Relaxed surfaces of Hf4Be4AlGe3 (P-6m2)

Miller indices refer to the conventional cell with roughly a = 7.5 Å, c = 3.5 Å. A slab's termination, or an adsorbate's site, needn't be the most stable one. Unless it was free, the lattice is the bulk crystal's, which may come from another functional.

A (20-21) slab (5 Al, 20 Be, 15 Ge and 20 Hf atoms), relaxed in PBEsol with the first 12 atoms held:
60
Lattice="7.5683 0 0 3.7842 9.6322 0 0 0 25.416" pbc="T T F"
Be 3.784 2.78 12.311
Be 7.568 2.764 12.328
Be 5.656 7.604 12.303
Be 9.48 7.604 12.303
Hf 0 0 12.712
Hf 3.784 0.021 12.689
Hf 1.918 4.806 12.723
Hf 5.65 4.806 12.723
Ge 1.889 2.035 13.113
Ge 5.679 2.035 13.113
Ge 3.784 6.855 13.11
Al 7.568 6.852 13.112
Be 1.924 2.705 7.612
Be 5.645 2.705 7.612
Be 7.568 7.408 7.563
Be 3.784 7.606 7.664
Al 7.568 1.589 7.965
Hf 7.568 4.416 8.025
Ge 5.65 6.445 8.015
Ge 9.486 6.445 8.015
Ge 3.784 1.653 8.087
Hf 3.784 4.417 8.059
Hf 5.795 9.205 8.074
Hf 9.342 9.205 8.074
Be 7.568 0.175 9.813
Be 5.659 5.071 9.866
Be 9.478 5.071 9.866
Be 3.784 0.29 9.954
Hf 7.568 7.116 10.241
Hf 1.882 2.256 10.278
Hf 5.686 2.256 10.278
Hf 3.784 7.061 10.31
Ge 3.784 4.282 10.727
Ge 5.667 9.106 10.738
Ge 9.47 9.106 10.738
Al 7.568 4.33 10.763
Be 1.888 0.541 14.687
Be 5.681 0.541 14.687
Be 3.784 5.34 14.683
Be 7.568 5.349 14.722
Hf 3.784 2.565 15.141
Hf 7.568 2.568 15.138
Hf 5.627 7.359 15.135
Hf 9.51 7.359 15.135
Ge 1.89 4.608 15.528
Ge 5.679 4.608 15.528
Ge 3.784 9.444 15.503
Al 7.568 9.39 15.532
Be 1.891 3.193 17.208
Be 5.677 3.193 17.208
Be 3.784 8.018 17.208
Hf 1.839 0.482 17.39
Hf 5.729 0.482 17.39
Hf 7.568 5.327 17.403
Hf 3.784 5.373 17.353
Be 7.568 8.062 17.366
Ge 7.568 2.447 18.033
Al 3.784 2.34 18.133
Ge 5.663 7.24 18.056
Ge 9.473 7.24 18.056

A (11-21) slab (4 Al, 16 Be, 12 Ge and 16 Hf atoms), relaxed in PBEsol with the first 24 atoms held:
48
Lattice="8.3507 0 0 -1.9381 8.1227 0 0 0 24.0648" pbc="T T F"
Al 5.667 0.126 10.099
Be 3.934 1.494 10.099
Hf 6.413 2.858 10.081
Ge 0.525 4.186 10.099
Be -1.192 5.541 10.099
Hf 1.244 6.89 10.117
Ge 2.237 1.073 11.387
Be 0.541 2.429 11.376
Hf 2.983 3.778 11.389
Ge 5.441 5.132 11.391
Be 3.729 6.467 11.403
Hf 6.213 7.821 11.389
Hf 4.674 0.656 12.698
Al 7.158 2.016 12.68
Be 5.425 3.384 12.68
Hf -0.447 4.747 12.662
Ge 2.016 6.075 12.68
Be 0.299 7.431 12.68
Be 7.158 0.234 13.984
Hf 1.292 1.588 13.97
Ge 3.729 2.963 13.968
Be 2.032 4.318 13.957
Hf 4.474 5.668 13.97
Ge -1.418 7.021 13.972
Ge 7.381 2.3 7.318
Al 2.352 6.393 7.322
Hf 4.898 0.942 7.641
Be 5.737 3.746 7.632
Hf -0.309 4.888 7.686
Be 0.654 7.907 7.67
Ge 3.84 3.214 8.6
Ge -1.241 7.265 8.609
Be 7.358 0.564 8.7
Be 2.181 4.638 8.748
Hf 1.404 1.875 8.851
Hf 4.697 5.886 8.872
Hf 6.183 2.616 15.246
Hf 1.066 6.707 15.187
Be 3.704 1.198 15.299
Be 6.843 5.277 15.263
Al 0.31 3.995 15.482
Ge 3.556 8.033 15.495
Be 0.204 1.95 16.42
Hf 2.879 3.507 16.394
Be 3.352 6.044 16.416
Hf 6.089 7.57 16.411
Ge 2.049 0.768 16.73
Ge 5.219 4.862 16.723

A (11-20) slab (3 Al, 12 Be, 9 Ge and 12 Hf atoms), relaxed in PBEsol with the first 12 atoms held:
36
Lattice="3.5292 0 0 0 13.1087 0 0 0 24.4866" pbc="T T F"
Be 1.765 1.081 11.33
Hf 0 3.292 11.337
Ge 1.765 5.464 11.308
Be 1.765 7.635 11.29
Hf 0 9.847 11.284
Ge 1.765 12.018 11.313
Hf 0 0 13.202
Ge 1.765 2.182 13.202
Be 1.765 4.37 13.202
Hf 0 6.524 13.202
Al 1.765 8.739 13.202
Be 1.765 10.947 13.202
Be 1.765 1.12 7.414
Ge 1.765 5.478 7.391
Be 1.765 7.744 7.449
Ge 1.765 11.949 7.375
Hf 0 3.402 7.663
Hf 0 9.883 7.719
Hf 0 6.539 9.35
Al 1.765 2.168 9.401
Be 1.765 4.42 9.398
Ge 1.765 8.724 9.427
Be 1.765 10.943 9.412
Hf 0 13.029 9.35
Be 1.765 1.132 15.143
Ge 1.765 5.458 15.071
Be 1.765 7.663 15.131
Ge 1.765 12.013 15.071
Hf 0 3.275 15.187
Hf 0 9.814 15.195
Hf 0 6.601 16.82
Hf 0 13.082 16.811
Be 1.765 4.508 17.034
Be 1.765 10.957 17.037
Ge 1.765 8.677 17.151
Al 1.765 2.132 17.314

A (21-31) slab (6 Al, 24 Be, 18 Ge and 24 Hf atoms), relaxed in PBEsol with the first 26 atoms held:
72
Lattice="8.3507 0 0 -0.4466 10.3392 0 0 0 27.1471" pbc="T T F"
Hf 1.491 2.474 11.537
Hf 1.244 7.642 11.555
Be 7.4 1.164 11.86
Be 7.158 6.332 11.874
Ge 0.525 5.02 12.213
Ge 0.299 10.193 12.21
Hf 6.413 3.73 12.527
Hf 6.213 8.862 12.555
Be 3.934 2.414 12.885
Be 3.729 7.555 12.906
Al 5.667 1.089 13.226
Ge 5.441 6.258 13.228
Hf 2.983 4.947 13.564
Hf 2.736 10.116 13.583
Be 0.541 3.637 13.888
Be 0.299 8.806 13.902
Ge 2.237 2.328 14.238
Ge 2.016 7.493 14.241
Hf 8.151 0.996 14.583
Hf 7.904 6.203 14.555
Be 5.425 4.887 14.912
Be 5.22 10.028 14.934
Al 7.158 3.562 15.254
Ge 6.933 8.732 15.256
Hf 4.674 2.25 15.611
Hf 4.474 7.421 15.592
Hf 6.331 2.673 7.786
Ge 5.86 0 7.929
Be 4.157 1.42 7.869
Ge 5.693 5.237 8.082
Be 4.491 7.157 8.186
Hf 3.333 3.802 8.626
Hf 2.865 9.162 8.649
Be 0.692 2.844 8.762
Ge 2.241 1.283 8.929
Al 2.24 6.48 8.861
Be 0.569 8.016 8.921
Hf 8.091 5.121 9.58
Be 5.331 8.873 9.595
Hf 7.77 10.3 9.557
Be 5.671 3.944 9.941
Ge 7.118 7.667 10.091
Ge 7.384 2.53 10.198
Hf 4.87 1.279 10.469
Hf 4.672 6.369 10.615
Be 2.213 5.113 10.755
Be 1.967 10.319 10.817
Ge 3.913 3.791 11.238
Al 3.742 8.999 11.233
Be 2.265 0.931 15.891
Be 1.987 6.097 15.943
Ge 3.749 4.797 16.273
Ge 3.533 9.957 16.32
Hf 1.074 8.717 16.489
Hf 1.295 3.479 16.607
Be 7.088 2.159 16.956
Be 6.871 7.385 16.963
Ge 0.513 0.854 17.179
Al 0.307 6.171 17.533
Hf 6.203 4.731 17.612
Hf 5.964 9.947 17.587
Be 3.748 3.374 18.003
Be 3.441 8.493 17.984
Ge 5.254 7.287 18.432
Hf 2.867 0.856 18.492
Hf 2.893 5.928 18.521
Ge 5.469 2.081 18.552
Be -0.026 9.903 18.949
Be 0.239 4.445 18.955
Al 1.424 8.164 19.264
Hf 8.066 2.026 19.386
Ge 2.079 3.346 19.466

A (11-21) slab (8 Al, 32 Be, 24 Ge and 32 Hf atoms), relaxed in PBEsol:
96
Lattice="10.3489 0 0 0 13.1087 0 0 0 25.3511" pbc="T T F"
Ge 2.917 11.992 7.367
Ge 8.094 12.036 7.385
Be 3.126 1.035 7.624
Be 8.314 1.095 7.638
Hf 0.253 13.046 7.734
Hf 5.415 13.015 7.726
Ge 6.68 2.204 8.569
Al 1.507 2.265 8.567
Al 6.907 8.64 8.627
Ge 1.573 8.728 8.611
Be 1.543 10.937 8.769
Be 6.733 10.931 8.774
Hf 4.129 3.112 8.92
Be 6.887 4.386 8.864
Hf 4.023 9.984 8.936
Hf 9.315 10.028 8.884
Hf 9.217 3.17 8.985
Be 1.883 4.448 9.01
Ge 0.116 5.462 9.825
Ge 5.243 5.508 9.768
Be 0.209 7.67 9.943
Be 5.377 7.693 10.005
Be 0.214 1.132 10.125
Be 5.421 1.096 10.138
Hf 7.889 6.481 10.143
Hf 2.704 6.653 10.116
Hf 2.805 13.099 10.136
Hf 7.971 13.106 10.129
Ge 0.214 12.048 10.201
Ge 5.391 12.014 10.185
Hf 6.598 3.291 11.33
Be 3.99 4.395 11.3
Hf 1.459 9.857 11.327
Hf 1.388 3.27 11.38
Be 9.213 4.357 11.388
Ge 4.003 8.739 11.359
Al 9.186 8.725 11.35
Hf 6.589 9.828 11.365
Be 9.16 10.941 11.427
Ge 9.148 2.149 11.458
Al 4.019 2.163 11.49
Be 3.985 10.933 11.45
Hf 0.045 6.484 12.547
Hf 5.217 6.541 12.539
Ge 2.607 5.455 12.619
Be 2.631 7.631 12.638
Be 2.543 1.076 12.713
Be 7.734 1.057 12.696
Ge 7.77 5.436 12.651
Be 7.789 7.611 12.655
Ge 2.567 12.009 12.732
Ge 7.754 11.99 12.7
Hf 5.129 13.038 12.804
Hf 10.307 13.095 12.812
Be 1.19 4.379 13.901
Be 6.363 4.387 13.925
Al 1.155 8.717 13.862
Ge 6.376 8.703 13.893
Ge 1.171 2.185 13.992
Al 6.338 2.17 14.001
Hf 3.715 3.302 14.024
Hf 8.934 3.274 13.986
Hf 3.786 9.824 13.971
Hf 8.925 9.846 14.021
Be 6.311 10.912 13.963
Be 1.184 10.949 14.051
Hf 2.471 0.099 15.235
Ge 4.961 5.494 15.15
Ge 10.133 5.46 15.166
Hf 2.369 6.545 15.215
Hf 7.552 6.552 15.222
Be 4.961 7.686 15.226
Be 10.103 7.651 15.213
Hf 7.634 13.036 15.209
Be 10.146 1.139 15.346
Be 4.966 1.115 15.408
Ge 5.058 12.016 15.526
Ge 10.28 12.062 15.584
Be 3.291 11.002 16.341
Hf 1.152 3.43 16.416
Hf 1.045 9.667 16.431
Hf 6.306 9.724 16.366
Hf 6.208 3.474 16.467
Be 8.636 10.94 16.487
Be 3.632 4.383 16.582
Be 8.79 4.376 16.577
Al 8.616 2.086 16.724
Ge 3.602 2.174 16.74
Al 3.668 8.82 16.784
Ge 8.844 8.758 16.782
Hf 4.921 6.491 17.617
Hf 10.109 6.461 17.625
Be 2.049 7.59 17.727
Be 7.21 7.649 17.714
Ge 2.257 5.437 17.984
Ge 7.43 5.482 17.966
